Relaxed structures: Fm-3m LaBi(100) on P-3m1 BaMg2Sb2(10-11)

4 cells of LaBi(100) on 2 of BaMg2Sb2(10-11), with [011] along [1-210]; the film is strained by +1.9% and −2.5% in the plane and +0.3% along its normal. The learned potential PET-MAD placed the film on the substrate, for up to three pairs of terminations. DFT then relaxed up to 6 Å on each side of the interface, with the rest of the substrate held and the rest of the film rigid, and the same atoms of each slab alone.

The interface (12 Ba, 16 Bi, 16 La, 24 Mg and 24 Sb atoms), relaxed in r2SCAN+rVV10:
92
Lattice="4.7759 0 0 0 18.277 0 0 0 46.08" pbc="T T F"
Mg 2.39 4.942 6.813
Mg 0.002 14.08 6.813
Sb 0.003 6.345 7.17
Sb 2.391 15.484 7.17
Ba 2.39 8.935 7.396
Ba 0.003 18.073 7.396
Sb 2.39 2.319 7.647
Sb 0.002 11.457 7.647
Mg 0.003 3.673 8.549
Mg 2.391 12.811 8.549
Mg 0.003 6.783 10.037
Mg 2.391 15.921 10.037
Sb 2.388 8.212 10.848
Sb 0 17.351 10.848
Ba 2.388 1.651 11.116
Ba 0 10.789 11.116
Sb 0 4.226 11.355
Sb 2.388 13.364 11.355
Mg 2.388 5.632 12.187
Mg 0 14.771 12.187
Mg 2.388 8.68 13.732
Mg 0 17.818 13.732
Sb 2.388 0.948 14.565
Sb 0 10.086 14.565
Ba 0 3.523 14.804
Ba 2.388 12.661 14.804
Sb 2.388 6.098 15.043
Sb 0 15.236 15.043
Mg 0 7.504 15.875
Mg 2.388 16.642 15.875
Mg 2.388 1.413 17.42
Mg 0 10.552 17.42
Sb 0 2.82 18.253
Sb 2.388 11.958 18.253
Ba 2.388 5.395 18.492
Ba 0 14.533 18.492
Sb 0 7.97 18.731
Sb 2.388 17.108 18.731
Mg 0 0.237 19.563
Mg 2.388 9.376 19.563
Mg 0 3.285 21.109
Mg 2.388 12.424 21.109
Sb 2.388 4.692 21.941
Sb 0 13.83 21.941
Ba 4.739 7.258 22.201
Ba 2.426 16.397 22.201
Sb 0.077 0.694 22.4
Sb 2.312 9.832 22.4
Mg 2.487 2.097 23.212
Mg 4.678 11.236 23.212
Mg 2.389 5.207 24.772
Mg 0.001 14.345 24.772
Sb 4.645 6.608 25.734
Sb 2.521 15.747 25.734
Ba 0.217 0.022 25.844
Ba 2.172 9.161 25.845
Sb 2.64 2.564 26.042
Sb 4.526 11.703 26.042
Mg 0.251 3.988 26.705
Mg 2.139 13.126 26.705
La 3.703 6.664 29.241
La 3.473 15.802 29.242
Bi 1.347 8.944 29.311
Bi 1.053 18.082 29.311
La 3.41 2.075 29.425
La 3.765 11.214 29.424
Bi 1.137 4.373 29.451
Bi 1.263 13.512 29.453
Bi 3.598 6.653 32.624
La 1.23 8.916 32.65
Bi 3.582 15.791 32.625
La 1.172 18.056 32.65
Bi 3.558 2.077 32.696
La 1.179 4.373 32.686
Bi 3.622 11.215 32.695
La 1.225 13.51 32.687
La 3.59 2.083 36.012
Bi 1.198 4.365 35.956
La 3.59 6.652 36.012
Bi 1.198 8.934 35.956
La 3.59 11.222 36.012
Bi 1.198 13.504 35.956
La 3.59 15.791 36.012
Bi 1.198 18.073 35.956
La 1.2 4.375 39.173
La 1.2 8.944 39.173
La 1.2 13.513 39.173
La 1.2 18.082 39.173
Bi 3.587 2.086 39.304
Bi 3.587 6.655 39.304
Bi 3.587 11.225 39.304
Bi 3.587 15.794 39.304

The strained slab of Fm-3m LaBi(100) alone (16 Bi and 16 La atoms), relaxed in r2SCAN+rVV10:
32
Lattice="4.7759 0 0 0 18.277 0 0 0 23.04" pbc="T T F"
Bi 1.205 4.361 6.501
Bi 1.205 8.93 6.501
Bi 1.205 13.499 6.501
Bi 1.205 18.069 6.501
La 3.593 2.076 6.662
La 3.593 6.645 6.661
La 3.593 11.214 6.661
La 3.593 15.784 6.661
Bi 3.596 2.07 9.899
La 1.208 4.354 9.861
Bi 3.596 6.639 9.899
La 1.208 8.923 9.861
Bi 3.596 11.208 9.899
La 1.208 13.493 9.86
Bi 3.596 15.777 9.899
La 1.208 18.062 9.861
La 3.603 2.061 13.218
Bi 1.211 4.343 13.162
La 3.603 6.63 13.218
Bi 1.211 8.912 13.162
La 3.603 11.199 13.218
Bi 1.211 13.481 13.162
La 3.603 15.769 13.218
Bi 1.211 18.051 13.162
La 1.213 4.352 16.379
La 1.213 8.922 16.379
La 1.213 13.491 16.379
La 1.213 18.06 16.379
Bi 3.601 2.064 16.509
Bi 3.601 6.633 16.509
Bi 3.601 11.203 16.509
Bi 3.601 15.772 16.509
